Relaxed structures from a DFT study of these cases:
- the reaction MeSO3H → O3SMe* + H* (by O-H scission; MeSO3H = methanesulfonic acid) on amorphous HfO2 with 6.7 OH per nm²
- the reaction OH* + MeSO3H → O3SMe* + H2O (MeSO3H = methanesulfonic acid) on amorphous HfO2 with 6.7 OH per nm²
- methanesulfonic acid adsorbed on amorphous HfO2 with 6.7 OH per nm²

They can include metastable forms and reference structures, such as a clean host or a free molecule. Learned potentials proposed many of the starting structures, and made any amorphous part.

A slab (CH18Hf28O66S), relaxed in r2SCAN+rVV10 with the first 49 atoms held:
114
Lattice="11.0452 0 0 -0.3012 10.8186 0 0 0 32.5" pbc="T T F"
H 3.936 6.808 6
O 4.146 7.474 6.655
H 0.503 1.544 7.021
H 2.618 3.776 7.006
O 1.034 0.885 7.479
O 1.971 3.436 7.627
H 6.892 8.544 7.691
O 1.544 9.102 7.87
O 9.528 8.735 8.066
Hf 3.057 7.979 8.209
H 4.377 10.627 8.22
O 2.018 6.307 8.3
O 4.565 9.685 8.312
O 6.901 8.256 8.61
Hf -0.088 9.996 8.558
O 10.165 4.413 8.75
Hf 2.333 1.742 8.914
O 4.261 1.958 8.916
Hf 1.026 4.792 8.981
H 6.879 6.044 8.958
O 9.872 0.572 9.287
O 6.962 5.309 9.578
O 7.57 2.533 9.751
Hf 8.725 8.243 9.782
O 1.72 0.124 9.932
Hf 5.617 9.168 10.042
O 1.548 3.061 10.13
Hf 8.717 4.309 10.109
O 3.958 7.954 10.117
Hf 5.618 2.347 10.356
O 9.403 6.454 10.39
O 10.53 9.066 10.431
O 5.564 0.263 10.567
Hf 8.797 1.012 10.78
O 7.66 9.826 10.836
O 0.983 5.385 10.872
O 5.046 4.194 10.951
O 6.887 7.56 10.973
O 9.74 2.813 11.216
Hf 6.206 5.764 11.69
O 1.466 8.172 11.661
Hf 0.732 10.249 11.7
Hf -0.152 6.857 11.828
Hf 0.517 3.438 11.92
O 7.726 4.499 11.956
O 4.279 2.08 12.061
O 6.846 1.814 12.203
Hf 3.387 7.977 12.179
O 5.192 9.052 12.168
O 9.972 0.175 12.241
O 1.001 1.49 12.335
O 4.193 6.127 12.344
O 2.793 10.179 12.527
Hf 5.15 0.285 12.641
O 10.271 5.062 12.634
Hf 4.048 3.966 12.839
O 9.41 8.12 12.806
Hf 7.382 8.748 12.757
O 2.085 3.992 13.145
Hf 7.467 3.087 13.532
O 6.778 6.921 13.493
O 6.685 10.487 13.542
O 5.836 4.327 13.601
O 0.455 9.906 13.717
O 0.394 6.878 13.934
Hf 10.775 1.075 13.973
O -0.047 3.171 14.147
O 8.858 1.754 14.23
O 3.03 8.145 14.242
O 4.403 0.138 14.508
Hf 10.301 5.155 14.622
Hf 10.168 8.613 14.746
Hf 2.238 10.105 14.755
O 3.872 2.832 14.912
H 5.852 4.954 14.897
O 7.941 8.818 14.882
O 6.535 1.929 15.042
O 8.289 4.602 14.967
O 3.297 5.297 15.047
O 1.546 1.235 15.058
Hf 1.877 3.295 15.103
Hf 7.928 0.211 15.257
O 9.652 10.522 15.336
Hf 1.961 6.838 15.364
Hf 7.382 6.872 15.428
O 9.426 6.821 15.605
O 0.842 5.062 15.769
O 5.936 5.394 15.83
H 8.1 4.226 15.868
O 0.992 8.639 15.859
Hf 4.872 1.412 15.995
O 6.016 10.696 16.577
O 3.048 10.805 16.694
Hf 4.229 4.842 16.812
H 5.877 9.765 16.831
O 10.23 3.086 16.902
O 6.521 7.808 16.956
O 2.546 3.499 17.146
O 8.568 1.293 17.151
O 2.899 6.527 17.213
H 2.701 0.128 17.389
O 5.199 3.003 17.398
H 6.159 3.155 17.519
O 7.93 3.625 17.455
S 9.018 2.631 17.564
H 5.969 7.276 17.557
H 1.821 3.879 17.656
H 3.069 7.031 18.011
O 4.974 5.767 18.45
H 5.697 5.341 18.917
C 9.362 2.469 19.287
H 10.164 1.744 19.404
H 9.663 3.445 19.661
H 8.458 2.125 19.785

A slab (CH18Hf28O66S), relaxed in r2SCAN+rVV10 with the first 49 atoms held:
114
Lattice="11.0452 0 0 -0.3012 10.8186 0 0 0 32.5" pbc="T T F"
H 3.936 6.808 6
O 4.146 7.474 6.655
H 0.503 1.544 7.021
H 2.618 3.776 7.006
O 1.034 0.885 7.479
O 1.971 3.436 7.627
H 6.892 8.544 7.691
O 1.544 9.102 7.87
O 9.528 8.735 8.066
Hf 3.057 7.979 8.209
H 4.377 10.627 8.22
O 2.018 6.307 8.3
O 4.565 9.685 8.312
O 6.901 8.256 8.61
Hf -0.088 9.996 8.558
O 10.165 4.413 8.75
Hf 2.333 1.742 8.914
O 4.261 1.958 8.916
Hf 1.026 4.792 8.981
H 6.879 6.044 8.958
O 9.872 0.572 9.287
O 6.962 5.309 9.578
O 7.57 2.533 9.751
Hf 8.725 8.243 9.782
O 1.72 0.124 9.932
Hf 5.617 9.168 10.042
O 1.548 3.061 10.13
Hf 8.717 4.309 10.109
O 3.958 7.954 10.117
Hf 5.618 2.347 10.356
O 9.403 6.454 10.39
O 10.53 9.066 10.431
O 5.564 0.263 10.567
Hf 8.797 1.012 10.78
O 7.66 9.826 10.836
O 0.983 5.385 10.872
O 5.046 4.194 10.951
O 6.887 7.56 10.973
O 9.74 2.813 11.216
Hf 6.206 5.764 11.69
O 1.466 8.172 11.661
Hf 0.732 10.249 11.7
Hf -0.152 6.857 11.828
Hf 0.517 3.438 11.92
O 7.726 4.499 11.956
O 4.279 2.08 12.061
O 6.846 1.814 12.203
Hf 3.387 7.977 12.179
O 5.192 9.052 12.168
O 9.954 0.161 12.268
O 0.972 1.471 12.323
O 4.169 6.11 12.327
Hf 5.152 0.301 12.636
O 10.296 5.043 12.594
O 2.806 10.179 12.554
Hf 7.379 8.696 12.742
Hf 4.016 4.01 12.751
O 9.403 8.087 12.781
O 2.093 3.838 13.188
O 6.729 6.881 13.463
O 6.688 10.459 13.487
Hf 7.48 3.122 13.613
O 5.752 4.218 13.616
O 0.458 9.896 13.723
O 0.395 6.869 13.916
Hf 10.795 1.063 13.994
O 8.86 1.723 14.246
O -0.067 3.156 14.187
O 3.025 8.102 14.238
O 4.449 0.16 14.543
Hf 10.224 5.141 14.582
Hf 10.159 8.584 14.73
O 8.278 4.702 14.79
O 7.942 8.758 14.826
Hf 2.26 10.101 14.757
H 5.796 4.869 14.902
O 1.627 1.204 15.007
O 3.194 5.176 15.031
Hf 7.918 0.135 15.131
O 6.567 1.869 15.105
Hf 1.831 3.318 15.189
O 3.864 2.845 15.422
Hf 7.428 6.698 15.374
Hf 1.937 6.807 15.372
O 9.63 10.505 15.373
O 9.467 6.835 15.612
O 0.752 5.056 15.822
O 5.887 5.316 15.822
O 0.99 8.623 15.863
Hf 4.946 1.312 16.118
O 3.116 10.695 16.725
O 6.278 10.696 16.725
Hf 4.226 4.684 16.803
O 10.902 2.247 16.943
O 6.659 7.643 16.96
H 6.186 9.765 17.009
O 2.992 6.477 17.154
O 2.333 3.701 17.355
H 2.813 0.037 17.459
H -0.041 10.274 17.49
H 1.655 4.348 17.599
H 6.087 7.136 17.557
O 5.029 2.803 17.656
H 3.201 6.947 17.965
H 2.027 2.503 18.102
H 9.395 10.659 18.17
S 0.076 1.681 18.267
C 10.47 10.777 18.294
O 1.618 1.634 18.529
H 5.527 2.825 18.476
O 4.962 5.56 18.47
H 5.651 5.221 19.043
H -0.27 10.412 19.274
O 10.434 2.314 19.351

A slab (CH18Hf28O66S), relaxed in r2SCAN+rVV10 with the first 49 atoms held:
114
Lattice="11.0452 0 0 -0.3012 10.8186 0 0 0 32.5" pbc="T T F"
H 3.936 6.808 6
O 4.146 7.474 6.655
H 0.503 1.544 7.021
H 2.618 3.776 7.006
O 1.034 0.885 7.479
O 1.971 3.436 7.627
H 6.892 8.544 7.691
O 1.544 9.102 7.87
O 9.528 8.735 8.066
Hf 3.057 7.979 8.209
H 4.377 10.627 8.22
O 2.018 6.307 8.3
O 4.565 9.685 8.312
O 6.901 8.256 8.61
Hf -0.088 9.996 8.558
O 10.165 4.413 8.75
Hf 2.333 1.742 8.914
O 4.261 1.958 8.916
Hf 1.026 4.792 8.981
H 6.879 6.044 8.958
O 9.872 0.572 9.287
O 6.962 5.309 9.578
O 7.57 2.533 9.751
Hf 8.725 8.243 9.782
O 1.72 0.124 9.932
Hf 5.617 9.168 10.042
O 1.548 3.061 10.13
Hf 8.717 4.309 10.109
O 3.958 7.954 10.117
Hf 5.618 2.347 10.356
O 9.403 6.454 10.39
O 10.53 9.066 10.431
O 5.564 0.263 10.567
Hf 8.797 1.012 10.78
O 7.66 9.826 10.836
O 0.983 5.385 10.872
O 5.046 4.194 10.951
O 6.887 7.56 10.973
O 9.74 2.813 11.216
Hf 6.206 5.764 11.69
O 1.466 8.172 11.661
Hf 0.732 10.249 11.7
Hf -0.152 6.857 11.828
Hf 0.517 3.438 11.92
O 7.726 4.499 11.956
O 4.279 2.08 12.061
O 6.846 1.814 12.203
Hf 3.387 7.977 12.179
O 5.192 9.052 12.168
O 9.979 0.171 12.237
O 0.997 1.493 12.341
O 4.186 6.12 12.339
O 2.797 10.172 12.524
Hf 5.152 0.285 12.643
O 10.286 5.052 12.626
Hf 4.043 3.984 12.819
O 9.411 8.11 12.809
Hf 7.38 8.747 12.763
O 2.084 3.946 13.151
Hf 7.461 3.078 13.541
O 6.763 6.919 13.491
O 5.82 4.307 13.595
O 6.682 10.485 13.55
O 0.459 9.905 13.718
O 0.407 6.872 13.932
Hf 10.782 1.074 13.976
O 8.861 1.744 14.209
O -0.059 3.172 14.213
O 3.037 8.141 14.245
O 4.384 0.18 14.501
Hf 10.308 5.177 14.612
Hf 10.172 8.607 14.751
Hf 2.241 10.102 14.756
O 8.277 4.638 14.888
H 5.861 4.922 14.902
O 7.943 8.809 14.883
O 3.273 5.263 15.018
O 1.55 1.239 15.073
O 6.549 1.924 15.07
O 3.895 2.861 15.076
Hf 1.886 3.309 15.128
Hf 7.942 0.21 15.264
O 9.661 10.518 15.338
Hf 1.979 6.828 15.379
Hf 7.377 6.848 15.421
O 9.425 6.822 15.604
H 8.35 4.195 15.778
O 0.821 5.068 15.801
O 5.942 5.353 15.834
O 0.994 8.629 15.859
Hf 4.905 1.366 16.044
O 6.037 10.645 16.575
O 3.072 10.74 16.692
Hf 4.235 4.74 16.793
H 5.919 9.709 16.828
O 6.503 7.777 16.945
O 9.3 3.644 17.009
O 8.599 1.309 17.109
O 2.436 3.559 17.192
O 2.954 6.487 17.193
H 2.474 10.795 17.441
O 5.094 2.892 17.495
H 5.964 7.233 17.546
H 1.755 4.103 17.607
S 8.77 2.566 17.857
H 5.947 2.935 17.977
H 3.151 6.952 18.009
O 4.98 5.641 18.438
H 10.934 1.918 18.482
O 7.583 2.955 18.601
H 5.681 5.212 18.938
C 10.039 2.212 19.03
H 10.218 3.111 19.616
H 9.694 1.4 19.665

A slab (CH18Hf28O66S), relaxed in r2SCAN+rVV10 with the first 49 atoms held:
114
Lattice="11.0452 0 0 -0.3012 10.8186 0 0 0 32.5" pbc="T T F"
H 3.936 6.808 6
O 4.146 7.474 6.655
H 0.503 1.544 7.021
H 2.618 3.776 7.006
O 1.034 0.885 7.479
O 1.971 3.436 7.627
H 6.892 8.544 7.691
O 1.544 9.102 7.87
O 9.528 8.735 8.066
Hf 3.057 7.979 8.209
H 4.377 10.627 8.22
O 2.018 6.307 8.3
O 4.565 9.685 8.312
O 6.901 8.256 8.61
Hf -0.088 9.996 8.558
O 10.165 4.413 8.75
Hf 2.333 1.742 8.914
O 4.261 1.958 8.916
Hf 1.026 4.792 8.981
H 6.879 6.044 8.958
O 9.872 0.572 9.287
O 6.962 5.309 9.578
O 7.57 2.533 9.751
Hf 8.725 8.243 9.782
O 1.72 0.124 9.932
Hf 5.617 9.168 10.042
O 1.548 3.061 10.13
Hf 8.717 4.309 10.109
O 3.958 7.954 10.117
Hf 5.618 2.347 10.356
O 9.403 6.454 10.39
O 10.53 9.066 10.431
O 5.564 0.263 10.567
Hf 8.797 1.012 10.78
O 7.66 9.826 10.836
O 0.983 5.385 10.872
O 5.046 4.194 10.951
O 6.887 7.56 10.973
O 9.74 2.813 11.216
Hf 6.206 5.764 11.69
O 1.466 8.172 11.661
Hf 0.732 10.249 11.7
Hf -0.152 6.857 11.828
Hf 0.517 3.438 11.92
O 7.726 4.499 11.956
O 4.279 2.08 12.061
O 6.846 1.814 12.203
Hf 3.387 7.977 12.179
O 5.192 9.052 12.168
O 9.986 0.172 12.239
O 4.175 6.113 12.327
O 1.026 1.475 12.402
O 2.799 10.116 12.538
O 10.276 5.051 12.58
Hf 5.228 0.318 12.65
Hf 4.017 3.994 12.744
O 9.4 8.109 12.787
Hf 7.366 8.718 12.773
O 2.085 3.924 13.159
O 6.729 6.895 13.479
Hf 7.446 3.125 13.628
O 5.744 4.251 13.611
O 6.691 10.463 13.554
O 0.469 9.912 13.732
O 0.382 6.87 13.916
Hf 10.719 1.079 13.965
O -0.051 3.175 14.133
O 8.823 1.71 14.197
O 3.039 8.062 14.261
O 4.331 0.243 14.465
Hf 10.185 5.139 14.565
Hf 10.141 8.576 14.727
Hf 2.305 9.947 14.675
O 8.254 4.692 14.796
H 5.759 4.886 14.924
O 7.947 8.762 14.868
O 6.499 1.864 15.063
O 3.158 5.192 15.057
O 1.542 1.195 15.181
Hf 1.824 3.457 15.188
Hf 7.935 0.168 15.283
O 3.817 2.854 15.347
O 9.661 10.501 15.344
Hf 7.4 6.703 15.392
Hf 1.892 6.788 15.425
O 9.446 6.825 15.607
O 0.71 5.088 15.828
O 5.846 5.325 15.842
O 0.992 8.605 15.865
H 1.26 1.071 16.102
Hf 4.899 1.307 16.078
O 10.686 2.292 16.632
O 3.064 10.614 16.641
O 6.027 10.553 16.574
Hf 4.194 4.651 16.842
H 5.95 9.611 16.821
O 6.585 7.661 16.949
O 8.493 1.312 17.09
O 2.968 6.472 17.186
O 2.358 3.584 17.279
H 2.692 10.3 17.467
O 5.142 2.809 17.582
H 6.04 7.143 17.559
S 9.7 1.964 17.675
H 1.666 4.036 17.776
H 3.149 6.886 18.033
H 10.395 10.675 17.985
H 5.963 2.875 18.081
O 9.35 3.059 18.538
O 4.895 5.512 18.522
C 10.453 0.688 18.647
H 0.305 1.104 19.104
H 5.518 5.113 19.13
H 9.747 0.374 19.413

A slab (CH18Hf28O66S), relaxed in r2SCAN+rVV10 with the first 49 atoms held:
114
Lattice="11.0452 0 0 -0.3012 10.8186 0 0 0 32.5" pbc="T T F"
H 3.936 6.808 6
O 4.146 7.474 6.655
H 0.503 1.544 7.021
H 2.618 3.776 7.006
O 1.034 0.885 7.479
O 1.971 3.436 7.627
H 6.892 8.544 7.691
O 1.544 9.102 7.87
O 9.528 8.735 8.066
Hf 3.057 7.979 8.209
H 4.377 10.627 8.22
O 2.018 6.307 8.3
O 4.565 9.685 8.312
O 6.901 8.256 8.61
Hf -0.088 9.996 8.558
O 10.165 4.413 8.75
Hf 2.333 1.742 8.914
O 4.261 1.958 8.916
Hf 1.026 4.792 8.981
H 6.879 6.044 8.958
O 9.872 0.572 9.287
O 6.962 5.309 9.578
O 7.57 2.533 9.751
Hf 8.725 8.243 9.782
O 1.72 0.124 9.932
Hf 5.617 9.168 10.042
O 1.548 3.061 10.13
Hf 8.717 4.309 10.109
O 3.958 7.954 10.117
Hf 5.618 2.347 10.356
O 9.403 6.454 10.39
O 10.53 9.066 10.431
O 5.564 0.263 10.567
Hf 8.797 1.012 10.78
O 7.66 9.826 10.836
O 0.983 5.385 10.872
O 5.046 4.194 10.951
O 6.887 7.56 10.973
O 9.74 2.813 11.216
Hf 6.206 5.764 11.69
O 1.466 8.172 11.661
Hf 0.732 10.249 11.7
Hf -0.152 6.857 11.828
Hf 0.517 3.438 11.92
O 7.726 4.499 11.956
O 4.279 2.08 12.061
O 6.846 1.814 12.203
Hf 3.387 7.977 12.179
O 5.192 9.052 12.168
O 9.957 0.161 12.262
O 0.98 1.476 12.339
O 4.175 6.113 12.331
O 2.797 10.175 12.548
Hf 5.153 0.301 12.637
O 10.298 5.039 12.596
Hf 7.385 8.7 12.743
Hf 4.03 4.001 12.776
O 9.409 8.091 12.791
O 2.089 3.871 13.155
O 6.737 6.888 13.468
O 6.688 10.459 13.491
Hf 7.484 3.125 13.61
O 5.781 4.256 13.614
O 0.453 9.903 13.73
O 0.396 6.871 13.918
Hf 10.786 1.059 13.988
O -0.074 3.152 14.222
O 3.022 8.11 14.243
O 8.861 1.724 14.257
O 4.421 0.17 14.528
Hf 10.226 5.154 14.58
O 8.284 4.702 14.8
Hf 10.16 8.596 14.752
O 7.949 8.766 14.83
Hf 2.255 10.087 14.759
H 5.822 4.871 14.919
O 3.209 5.201 14.994
Hf 7.914 0.13 15.143
O 1.571 1.225 15.07
O 6.566 1.872 15.094
Hf 1.856 3.313 15.147
O 3.906 2.868 15.262
Hf 7.426 6.702 15.373
Hf 1.93 6.804 15.372
O 9.631 10.52 15.392
O 9.464 6.84 15.617
O 0.755 5.047 15.81
O 5.894 5.31 15.849
O 1.002 8.613 15.864
Hf 4.941 1.329 16.101
Hf 4.189 4.635 16.738
O 3.122 10.674 16.705
O 6.232 10.693 16.69
O 6.633 7.677 16.933
H 6.144 9.768 16.989
O 2.341 3.589 17.237
O 2.986 6.422 17.165
H 2.546 10.68 17.474
O 5.004 2.798 17.587
H 1.671 4.188 17.591
H 6.067 7.198 17.552
H 3.128 6.914 17.977
O 4.952 5.442 18.525
H 5.149 2.8 18.561
H 5.779 5.048 18.827
H 2.574 2.406 19.397
H 4.144 5.116 19.637
O 5.182 3.013 20.245
C 2.667 2.362 20.482
O 3.54 4.804 20.461
H 2.912 1.358 20.823
H 1.757 2.711 20.966
S 3.992 3.419 20.983
O 4.063 3.428 22.405

A slab (CH16Hf28O65S), relaxed in r2SCAN+rVV10 with the first 49 atoms held:
111
Lattice="11.0452 0 0 -0.3012 10.8186 0 0 0 32.5" pbc="T T F"
H 3.936 6.808 6
O 4.147 7.473 6.655
H 0.503 1.544 7.021
H 2.618 3.776 7.005
O 1.034 0.885 7.479
O 1.971 3.436 7.627
H 6.892 8.544 7.691
O 1.544 9.102 7.869
O 9.528 8.735 8.066
Hf 3.057 7.979 8.209
H 4.377 10.627 8.22
O 2.018 6.307 8.3
O 4.565 9.685 8.312
O 6.901 8.257 8.61
Hf -0.088 9.996 8.559
O 10.165 4.413 8.75
Hf 2.333 1.742 8.914
O 4.261 1.958 8.916
Hf 1.026 4.792 8.981
H 6.879 6.044 8.958
O 9.872 0.572 9.287
O 6.962 5.309 9.578
O 7.571 2.533 9.751
Hf 8.725 8.243 9.782
O 1.72 0.124 9.932
Hf 5.617 9.168 10.042
O 1.548 3.061 10.13
Hf 8.717 4.309 10.109
O 3.958 7.954 10.117
Hf 5.618 2.347 10.356
O 9.403 6.454 10.389
O 10.53 9.066 10.431
O 5.564 0.263 10.567
Hf 8.797 1.012 10.78
O 7.66 9.826 10.836
O 0.983 5.385 10.872
O 5.046 4.194 10.951
O 6.887 7.56 10.973
O 9.74 2.813 11.216
Hf 6.206 5.764 11.69
O 1.466 8.172 11.661
Hf 0.733 10.249 11.7
Hf -0.152 6.857 11.828
Hf 0.517 3.438 11.92
O 7.726 4.499 11.956
O 4.279 2.079 12.061
O 6.846 1.814 12.203
Hf 3.387 7.977 12.179
O 5.192 9.052 12.168
O 9.97 0.17 12.229
O 1 1.494 12.356
O 4.199 6.136 12.369
O 2.775 10.163 12.543
O 10.286 5.052 12.59
Hf 5.214 0.313 12.663
Hf 4.049 3.951 12.845
O 9.396 8.109 12.846
Hf 7.388 8.756 12.763
O 2.069 4.048 13.146
O 6.829 6.867 13.406
Hf 7.444 3.114 13.61
O 6.713 10.453 13.609
O 5.799 4.38 13.702
O 0.436 9.891 13.718
O 0.408 6.847 13.93
Hf 10.726 1.063 13.961
O -0.071 3.16 14.165
O 8.817 1.746 14.281
O 2.999 8.113 14.261
O 4.386 0.12 14.498
Hf 10.292 5.131 14.575
O 3.816 2.799 14.732
Hf 2.227 10.076 14.725
O 8.31 4.729 14.763
Hf 10.159 8.597 14.784
O 6.445 1.891 14.992
H 5.74 5.118 15.028
O 7.856 8.643 14.97
O 1.474 1.237 15.104
Hf 1.861 3.302 15.071
O 3.26 5.264 15.165
Hf 7.532 6.607 15.198
O 9.592 10.49 15.269
Hf 7.877 0.21 15.385
Hf 1.92 6.813 15.392
O 9.512 6.795 15.648
O 0.801 4.984 15.832
Hf 4.736 1.478 15.949
O 5.881 5.627 15.947
O 0.958 8.625 15.873
O 6.152 0.034 16.628
O 2.99 10.812 16.678
Hf 4.198 4.901 16.945
O 8.551 1.576 17.087
O 2.73 3.307 17.091
O 2.91 6.618 17.235
H 2.596 0.159 17.321
H 0.005 0.38 17.339
O 5.317 3.101 17.273
H 6.279 3.133 17.347
H 5.813 10.223 17.351
O 8.185 10.065 17.527
H 2.161 3.303 17.866
S 8.846 0.549 18.139
H 2.923 7.048 18.093
C 10.608 0.55 18.32
H 10.895 1.518 18.729
O 4.579 5.516 18.797
H 10.568 10.571 19.013
O 8.263 0.824 19.418
H 5.158 5.023 19.382

A slab (CH16Hf28O65S), relaxed in r2SCAN+rVV10 with the first 49 atoms held:
111
Lattice="11.0452 0 0 -0.3012 10.8186 0 0 0 32.5" pbc="T T F"
H 3.936 6.808 6
O 4.146 7.474 6.655
H 0.503 1.544 7.021
H 2.618 3.776 7.005
O 1.034 0.885 7.479
O 1.971 3.436 7.627
H 6.892 8.544 7.691
O 1.544 9.102 7.87
O 9.528 8.735 8.066
Hf 3.057 7.979 8.209
H 4.377 10.627 8.22
O 2.018 6.307 8.3
O 4.565 9.685 8.312
O 6.901 8.256 8.61
Hf -0.088 9.996 8.558
O 10.165 4.413 8.75
Hf 2.333 1.742 8.914
O 4.261 1.958 8.916
Hf 1.026 4.792 8.981
H 6.879 6.044 8.958
O 9.872 0.572 9.287
O 6.962 5.309 9.578
O 7.57 2.533 9.751
Hf 8.725 8.243 9.782
O 1.72 0.124 9.932
Hf 5.617 9.168 10.042
O 1.548 3.061 10.13
Hf 8.717 4.309 10.109
O 3.958 7.954 10.117
Hf 5.618 2.347 10.356
O 9.403 6.454 10.39
O 10.53 9.066 10.431
O 5.564 0.263 10.567
Hf 8.797 1.012 10.78
O 7.66 9.826 10.836
O 0.983 5.385 10.872
O 5.046 4.194 10.951
O 6.887 7.56 10.973
O 9.74 2.813 11.216
Hf 6.206 5.764 11.69
O 1.466 8.172 11.661
Hf 0.732 10.249 11.7
Hf -0.152 6.857 11.828
Hf 0.517 3.438 11.92
O 7.726 4.499 11.956
O 4.279 2.08 12.061
O 6.846 1.814 12.203
Hf 3.387 7.977 12.179
O 5.192 9.052 12.168
O 10.01 0.185 12.217
O 1.032 1.513 12.366
O 4.185 6.124 12.359
O 2.796 10.164 12.546
O 10.289 5.051 12.616
Hf 5.212 0.305 12.677
Hf 3.967 3.93 12.765
O 9.4 8.102 12.844
Hf 7.375 8.727 12.79
O 2.039 4.117 13.145
O 6.765 6.862 13.442
Hf 7.519 3.065 13.624
O 5.789 4.417 13.648
O 6.707 10.447 13.616
O 0.462 9.9 13.725
O 0.428 6.847 13.939
Hf 10.769 1.054 13.977
O -0.047 3.157 14.201
O 8.848 1.722 14.256
O 3.035 8.121 14.253
H 5.527 4.941 14.423
O 4.386 0.191 14.511
O 3.823 2.809 14.554
Hf 10.312 5.138 14.606
Hf 2.261 10.089 14.737
O 8.302 4.715 14.781
Hf 10.174 8.584 14.786
O 6.458 1.937 14.949
O 7.879 8.653 14.958
O 1.514 1.241 15.109
Hf 1.914 3.306 15.077
O 3.387 5.272 15.212
Hf 7.521 6.613 15.267
O 9.608 10.485 15.269
Hf 7.873 0.202 15.389
Hf 1.982 6.822 15.397
O 9.537 6.794 15.67
O 0.881 4.991 15.829
O 0.995 8.618 15.869
Hf 4.696 1.607 15.953
O 6.049 6.045 16.422
O 6.127 0.16 16.621
O 3.331 0.027 16.687
O 3.044 3.092 16.937
O 8.587 1.595 17.046
O 5.543 3.292 17.049
H 6.506 3.312 16.986
Hf 4.4 5.088 16.972
O 3.035 6.786 17.199
H 2.631 0.177 17.328
H 5.686 10.297 17.282
H 11.035 0.307 17.388
O 8.135 10.093 17.491
H 2.682 2.992 17.823
S 8.817 0.569 18.116
H 2.879 7.133 18.08
C 10.57 0.512 18.352
H 10.877 1.476 18.754
O 4.077 5.115 18.935
H 10.478 10.537 19.067
O 8.203 0.862 19.375
H 4.63 4.64 19.559

A slab (CH16Hf28O65S), relaxed in r2SCAN+rVV10 with the first 49 atoms held:
111
Lattice="11.0452 0 0 -0.3012 10.8186 0 0 0 32.5" pbc="T T F"
H 3.936 6.808 6
O 4.146 7.474 6.655
H 0.503 1.544 7.021
H 2.618 3.776 7.006
O 1.034 0.885 7.479
O 1.971 3.436 7.627
H 6.892 8.544 7.691
O 1.544 9.102 7.87
O 9.528 8.735 8.066
Hf 3.057 7.979 8.209
H 4.377 10.627 8.22
O 2.018 6.307 8.3
O 4.565 9.685 8.312
O 6.901 8.256 8.61
Hf -0.088 9.996 8.558
O 10.165 4.413 8.75
Hf 2.333 1.742 8.914
O 4.261 1.958 8.916
Hf 1.026 4.792 8.981
H 6.879 6.044 8.958
O 9.872 0.572 9.287
O 6.962 5.309 9.578
O 7.57 2.533 9.751
Hf 8.725 8.243 9.782
O 1.72 0.124 9.932
Hf 5.617 9.168 10.042
O 1.548 3.061 10.13
Hf 8.717 4.309 10.109
O 3.958 7.954 10.117
Hf 5.618 2.347 10.356
O 9.403 6.454 10.39
O 10.53 9.066 10.431
O 5.564 0.263 10.567
Hf 8.797 1.012 10.78
O 7.66 9.826 10.836
O 0.983 5.385 10.872
O 5.046 4.194 10.951
O 6.887 7.56 10.973
O 9.74 2.813 11.216
Hf 6.206 5.764 11.69
O 1.466 8.172 11.661
Hf 0.732 10.249 11.7
Hf -0.152 6.857 11.828
Hf 0.517 3.438 11.92
O 7.726 4.499 11.956
O 4.279 2.08 12.061
O 6.846 1.814 12.203
Hf 3.387 7.977 12.179
O 5.192 9.052 12.168
O 9.955 0.158 12.263
O 0.978 1.474 12.337
O 4.174 6.111 12.332
Hf 5.156 0.302 12.637
O 10.298 5.036 12.595
O 2.797 10.172 12.551
Hf 7.383 8.697 12.743
Hf 4.03 4.006 12.772
O 9.412 8.087 12.785
O 2.092 3.856 13.156
O 6.732 6.889 13.475
O 6.687 10.458 13.488
Hf 7.476 3.125 13.617
O 5.769 4.247 13.637
O 0.454 9.898 13.729
O 0.4 6.867 13.913
Hf 10.783 1.056 13.986
O -0.077 3.148 14.223
O 3.027 8.101 14.242
O 8.858 1.723 14.258
O 4.422 0.167 14.528
Hf 10.222 5.151 14.58
Hf 10.159 8.594 14.745
O 8.278 4.701 14.808
O 7.956 8.77 14.809
Hf 2.255 10.085 14.757
H 5.817 4.883 14.965
O 3.21 5.17 14.996
Hf 7.918 0.124 15.14
O 1.567 1.216 15.068
O 6.561 1.856 15.09
Hf 1.845 3.305 15.15
O 3.891 2.85 15.318
Hf 7.43 6.706 15.391
Hf 1.932 6.8 15.366
O 9.635 10.517 15.392
O 9.468 6.838 15.609
O 0.755 5.046 15.806
O 5.881 5.328 15.89
O 1.007 8.602 15.861
Hf 4.95 1.305 16.115
Hf 4.17 4.596 16.736
O 3.118 10.665 16.707
O 6.244 10.677 16.695
O 6.756 7.739 16.953
H 6.186 9.744 16.989
O 3.012 6.415 17.146
O 2.328 3.577 17.24
H 2.525 10.707 17.462
O 5.064 2.799 17.572
H 1.658 4.158 17.619
H 6.654 7.318 17.821
H 3.191 6.912 17.947
H 5.665 2.966 18.328
O 4.814 5.335 18.656
O 6.923 6.27 19.408
O 6.538 3.845 19.535
S 5.987 5.187 19.595
C 5.248 5.379 21.188
H 4.493 4.605 21.314
H 4.807 6.371 21.252
H 6.037 5.265 21.927
